Relaxed structures from a DFT study of the aqueous oxidation of the Ge-H bond of Ge(SiH3)2(OH)-H (a cluster model of SiGe) by H2O2; 3 further explicit waters, one-step oxidation

They can include metastable forms and fragments. Learned potentials proposed many of the starting structures.

The reactants' complex (1 Ge, 16 H, 6 O and 2 Si atoms, singlet), relaxed in B3LYP-D4 in a continuum of water:
25
pbc="F F F"
O -0.631 -0.194 0.145
Ge -0.56 -0.349 1.988
Si 1.304 -1.824 2.274
Si -0.303 1.877 2.845
H -1.9 -0.99 2.415
O 0.524 1.661 -2.211
O 1.315 1.224 -1.086
O 0.505 -0.572 -3.661
O -0.248 -2.214 -1.616
O -2.042 1.776 -1.1
H -0.403 -1.521 -0.923
H 2.533 -1.161 1.77
H 1.474 -2.149 3.712
H 1.074 -3.075 1.506
H 0.971 2.451 2.343
H -1.434 2.727 2.393
H -0.275 1.844 4.33
H 0.544 0.86 -2.816
H -1.204 1.838 -1.614
H 1.384 -0.822 -3.985
H 0.284 -1.241 -2.96
H 0.465 -2.767 -1.26
H 0.662 0.683 -0.56
H -2.714 1.509 -1.746
H -1.327 0.426 -0.183

The products' complex (1 Ge, 16 H, 6 O and 2 Si atoms, singlet), relaxed in B3LYP-D4 in a continuum of water:
25
pbc="F F F"
O 0.514 0.894 -1.024
Ge 0.851 -0.573 0.017
Si 2.633 0.15 1.459
Si 1.02 -2.537 -1.357
H -2.066 -1.01 -0.026
O -1.503 0.195 -2.743
O -2.812 -1.039 -0.681
O -0.673 -0.851 0.989
O -0.343 2.952 0.534
O -1.021 1.319 2.619
H -0.188 0.703 -1.699
H 3.882 0.265 0.666
H 2.819 -0.851 2.539
H 2.287 1.468 2.046
H -0.298 -2.817 -1.977
H 2.037 -2.303 -2.411
H 1.432 -3.685 -0.512
H -0.341 1.363 3.308
H -2.975 -1.982 -0.835
H -0.823 -0.115 1.638
H -0.006 2.247 -0.078
H 0.414 3.538 0.686
H -2.038 0.947 -3.039
H -2.055 -0.263 -2.059
H -0.744 1.986 1.94
